Relaxed structures from a DFT study of SiCl2CH3 adsorbed on Si-terminated hexagonal MoSi2(10-11)

They can include metastable forms and reference structures, such as a clean host or a free molecule. Learned potentials proposed many of the starting structures, and made any amorphous part.

A slab (CCl2H3Mo18Si43), relaxed in rev-vdW-DF2 with the first 27 atoms held:
67
Lattice="10.3614 0 0 -1.1248 10.3002 0 0 0 25" pbc="T T F"
Si 4.466 0.665 6
Si 9.451 2.389 6.018
Si 7.545 4.098 6
Si 2.169 5.822 6.018
Si 0.262 7.532 6
Si 5.248 9.255 6.018
Si 1.502 1.751 6.596
Si 4.58 5.184 6.596
Si 7.659 8.617 6.596
Si 7.383 1.099 7.139
Mo 5.476 2.832 7.148
Si 0.1 4.532 7.139
Mo 8.555 6.265 7.148
Si 3.179 7.965 7.139
Mo 1.273 9.699 7.148
Mo 9.818 0.487 7.717
Mo 2.536 3.92 7.717
Mo 5.614 7.354 7.717
Si 3.408 1.566 8.296
Mo 8.417 3.292 8.287
Si 6.487 4.999 8.296
Mo 1.134 6.726 8.287
Si -0.796 8.433 8.296
Mo 4.213 10.159 8.287
Si 0.491 2.657 8.839
Si 3.57 6.09 8.839
Si 6.649 9.524 8.839
Si 1.388 0.373 9.374
Si 6.361 2.089 9.426
Si 4.468 3.806 9.383
Si 9.452 5.542 9.427
Si 7.546 7.238 9.377
Si 2.16 8.979 9.423
Si 8.773 1.477 10.084
Si 1.486 4.905 10.076
Si 4.563 8.349 10.066
Mo 2.34 2.552 10.478
Si 7.376 4.247 10.528
Mo 5.409 5.985 10.538
Mo 8.505 9.425 10.476
Si 4.278 0.829 10.591
Si 0.065 7.706 10.582
Mo 2.475 7.065 11.144
Mo 6.708 0.191 11.182
Mo 9.791 3.623 11.186
Mo 5.267 3.036 11.618
Mo 8.353 6.481 11.614
Mo 1.06 9.918 11.608
Si 0.319 1.273 11.829
Si 3.367 4.691 11.831
Si 6.483 8.145 11.83
Si 7.68 2.388 12.234
Si 0.396 5.844 12.226
Si 3.451 9.252 12.24
Si 6.523 5.008 12.732
Si 4.492 6.963 12.746
Si 8.776 0.004 12.837
Si 3.222 1.722 12.819
Si 1.507 3.444 12.844
Si 9.396 8.607 12.826
Si 4.436 6.645 15.091
H 1.995 6.92 15.316
H 2.833 8.491 15.475
Cl 4.495 4.679 15.747
C 2.875 7.425 15.744
Cl 6.081 7.633 15.877
H 2.846 7.329 16.84

A slab (CCl2H3Mo18Si43), relaxed in rev-vdW-DF2 with the first 27 atoms held:
67
Lattice="10.3614 0 0 -1.1248 10.3002 0 0 0 25" pbc="T T F"
Si 4.466 0.665 6
Si 9.451 2.389 6.018
Si 7.545 4.098 6
Si 2.169 5.822 6.018
Si 0.262 7.532 6
Si 5.248 9.255 6.018
Si 1.502 1.751 6.596
Si 4.58 5.184 6.596
Si 7.659 8.617 6.596
Si 7.383 1.099 7.139
Mo 5.476 2.832 7.148
Si 0.1 4.532 7.139
Mo 8.555 6.265 7.148
Si 3.179 7.965 7.139
Mo 1.273 9.699 7.148
Mo 9.818 0.487 7.717
Mo 2.536 3.92 7.717
Mo 5.614 7.354 7.717
Si 3.408 1.566 8.296
Mo 8.417 3.292 8.287
Si 6.487 4.999 8.296
Mo 1.134 6.726 8.287
Si -0.796 8.433 8.296
Mo 4.213 10.159 8.287
Si 0.491 2.657 8.839
Si 3.57 6.09 8.839
Si 6.649 9.524 8.839
Si 1.388 0.373 9.374
Si 6.361 2.088 9.426
Si 4.468 3.806 9.383
Si 9.451 5.542 9.427
Si 7.546 7.238 9.377
Si 2.161 8.979 9.423
Si 8.772 1.476 10.083
Si 1.484 4.906 10.075
Si 4.563 8.349 10.068
Mo 2.341 2.553 10.479
Si 7.376 4.245 10.531
Mo 5.41 5.984 10.536
Mo 8.504 9.425 10.476
Si 4.279 0.828 10.59
Si 0.066 7.707 10.581
Mo 2.477 7.064 11.145
Mo 6.707 0.19 11.183
Mo 9.79 3.623 11.187
Mo 5.266 3.036 11.62
Mo 8.354 6.481 11.614
Mo 1.059 9.918 11.607
Si 0.316 1.271 11.828
Si 3.367 4.692 11.827
Si 6.484 8.145 11.832
Si 7.679 2.386 12.233
Si 0.396 5.845 12.227
Si 3.447 9.252 12.247
Si 6.511 5.021 12.726
Si 4.493 6.964 12.746
Si 8.777 0.002 12.838
Si 3.224 1.717 12.817
Si 1.504 3.442 12.839
Si 9.4 8.606 12.826
Si 4.489 6.534 15.079
H 3.481 4.3 15.352
H 5.252 4.233 15.581
Cl 2.804 7.605 15.671
C 4.346 4.82 15.79
Cl 6.151 7.479 15.881
H 4.207 4.898 16.879

A slab (CCl2H3Mo18Si43), relaxed in rev-vdW-DF2 with the first 27 atoms held:
67
Lattice="10.3614 0 0 -1.1248 10.3002 0 0 0 25" pbc="T T F"
Si 4.466 0.665 6
Si 9.451 2.389 6.018
Si 7.545 4.098 6
Si 2.169 5.822 6.018
Si 0.262 7.532 6
Si 5.248 9.255 6.018
Si 1.502 1.751 6.596
Si 4.58 5.184 6.596
Si 7.659 8.617 6.596
Si 7.383 1.099 7.139
Mo 5.476 2.832 7.148
Si 0.1 4.532 7.139
Mo 8.555 6.265 7.148
Si 3.179 7.965 7.139
Mo 1.273 9.699 7.148
Mo 9.818 0.487 7.717
Mo 2.536 3.92 7.717
Mo 5.614 7.354 7.717
Si 3.408 1.566 8.296
Mo 8.417 3.292 8.287
Si 6.487 4.999 8.296
Mo 1.134 6.726 8.287
Si -0.796 8.433 8.296
Mo 4.213 10.159 8.287
Si 0.491 2.657 8.839
Si 3.57 6.09 8.839
Si 6.649 9.524 8.839
Si 1.394 0.369 9.376
Si 6.367 2.101 9.426
Si 4.477 3.803 9.37
Si 9.451 5.539 9.433
Si 7.53 7.241 9.39
Si 2.16 8.967 9.433
Si 1.505 4.9 10.048
Si 8.773 1.469 10.073
Si 4.568 8.35 10.088
Mo 2.352 2.553 10.479
Mo 5.434 5.991 10.467
Mo 8.501 9.415 10.479
Si 4.274 0.833 10.586
Si 7.358 4.277 10.597
Si 0.069 7.708 10.617
Mo 9.787 3.62 11.137
Mo 6.703 0.194 11.182
Mo 2.516 7.043 11.171
Mo 5.267 3.048 11.61
Mo 1.058 9.922 11.618
Mo 8.36 6.474 11.724
Si 3.391 4.693 11.819
Si 0.316 1.282 11.851
Si 6.48 8.157 11.853
Si 7.678 2.398 12.216
Si 0.44 5.769 12.168
Si 3.452 9.276 12.238
Si 8.769 0.06 12.831
Si 3.239 1.742 12.834
Si 1.481 3.433 12.844
Si 6.192 5.132 12.796
Si 4.583 6.904 12.825
Si 9.361 8.687 12.834
Si 8.609 6.048 14.315
Cl 8.303 4.009 14.974
H 0.658 5.653 14.952
H 0.233 7.385 15.109
C -0.135 6.358 15.253
Cl 7.248 7.138 15.512
H -0.333 6.2 16.324

A slab (CCl2H3Mo18Si43), relaxed in rev-vdW-DF2 with the first 27 atoms held:
67
Lattice="10.3614 0 0 -1.1248 10.3002 0 0 0 25" pbc="T T F"
Si 4.466 0.665 6
Si 9.451 2.389 6.018
Si 7.545 4.098 6
Si 2.169 5.822 6.018
Si 0.262 7.532 6
Si 5.248 9.255 6.018
Si 1.502 1.751 6.596
Si 4.58 5.184 6.596
Si 7.659 8.617 6.596
Si 7.383 1.099 7.139
Mo 5.476 2.832 7.148
Si 0.1 4.532 7.139
Mo 8.555 6.265 7.148
Si 3.179 7.965 7.139
Mo 1.273 9.699 7.148
Mo 9.818 0.487 7.717
Mo 2.536 3.92 7.717
Mo 5.614 7.354 7.717
Si 3.408 1.566 8.296
Mo 8.417 3.292 8.287
Si 6.487 4.999 8.296
Mo 1.134 6.726 8.287
Si -0.796 8.433 8.296
Mo 4.213 10.159 8.287
Si 0.491 2.657 8.839
Si 3.57 6.09 8.839
Si 6.649 9.524 8.839
Si 1.388 0.371 9.377
Si 6.365 2.112 9.423
Si 4.467 3.806 9.374
Si 9.44 5.522 9.426
Si 7.547 7.239 9.383
Si 2.169 8.975 9.427
Si 8.767 1.482 10.067
Si 1.49 4.91 10.083
Si 4.563 8.339 10.075
Mo 2.346 2.558 10.476
Mo 5.42 5.987 10.479
Si 0.093 7.678 10.531
Mo 8.488 9.418 10.536
Si 4.269 0.84 10.581
Si 7.358 4.261 10.589
Mo 6.681 0.197 11.145
Mo 9.786 3.623 11.183
Mo 2.508 7.056 11.187
Mo 5.263 3.051 11.607
Mo 8.345 6.47 11.62
Mo 1.071 9.914 11.614
Si 0.327 1.279 11.832
Si 3.395 4.704 11.828
Si 6.446 8.126 11.827
Si 7.651 2.386 12.246
Si 0.397 5.819 12.233
Si 3.475 9.279 12.227
Si 8.697 0.098 12.746
Si -0.773 8.455 12.726
Si 3.242 1.739 12.826
Si 1.494 3.436 12.838
Si 6.303 5.151 12.817
Si 4.583 6.875 12.839
Si 7.568 9.976 15.081
H 6.55 7.747 15.355
H 8.32 7.673 15.589
Cl 7.012 0.755 15.67
C 7.416 8.265 15.794
Cl -0.003 0.615 15.881
H 7.275 8.345 16.883

A slab (CCl2H3Mo18Si43), relaxed in rev-vdW-DF2 with the first 27 atoms held:
67
Lattice="10.3614 0 0 -1.1248 10.3002 0 0 0 25" pbc="T T F"
Si 4.466 0.665 6
Si 9.451 2.389 6.018
Si 7.545 4.098 6
Si 2.169 5.822 6.018
Si 0.262 7.532 6
Si 5.248 9.255 6.018
Si 1.502 1.751 6.596
Si 4.58 5.184 6.596
Si 7.659 8.617 6.596
Si 7.383 1.099 7.139
Mo 5.476 2.832 7.148
Si 0.1 4.532 7.139
Mo 8.555 6.265 7.148
Si 3.179 7.965 7.139
Mo 1.273 9.699 7.148
Mo 9.818 0.487 7.717
Mo 2.536 3.92 7.717
Mo 5.614 7.354 7.717
Si 3.408 1.566 8.296
Mo 8.417 3.292 8.287
Si 6.487 4.999 8.296
Mo 1.134 6.726 8.287
Si -0.796 8.433 8.296
Mo 4.213 10.159 8.287
Si 0.491 2.657 8.839
Si 3.57 6.09 8.839
Si 6.649 9.524 8.839
Si 1.388 0.372 9.373
Si 6.362 2.09 9.426
Si 4.468 3.807 9.382
Si 9.452 5.541 9.428
Si 7.547 7.237 9.378
Si 2.16 8.977 9.425
Si 8.772 1.477 10.083
Si 1.487 4.906 10.077
Si 4.562 8.35 10.066
Mo 2.34 2.552 10.477
Si 7.375 4.247 10.534
Mo 5.412 5.987 10.533
Mo 8.503 9.425 10.478
Si 4.277 0.83 10.587
Si 0.069 7.705 10.583
Mo 6.705 0.192 11.18
Mo 9.791 3.624 11.186
Mo 2.484 7.06 11.157
Mo 5.265 3.035 11.617
Mo 8.354 6.479 11.616
Mo 1.058 9.918 11.607
Si 0.317 1.273 11.828
Si 3.369 4.687 11.831
Si 6.488 8.151 11.825
Si 7.677 2.389 12.234
Si 0.398 5.842 12.231
Si 3.445 9.261 12.242
Si 6.494 5.019 12.731
Si 4.513 6.966 12.74
Si 8.777 0.01 12.836
Si 3.225 1.722 12.819
Si 1.502 3.439 12.842
Si 9.399 8.605 12.824
Si 4.668 6.703 15.089
H 6.443 8.353 15.532
H 7.091 6.689 15.579
Cl 3.101 7.918 15.727
Cl 4.257 4.79 15.769
C 6.241 7.324 15.865
H 6.135 7.316 16.96
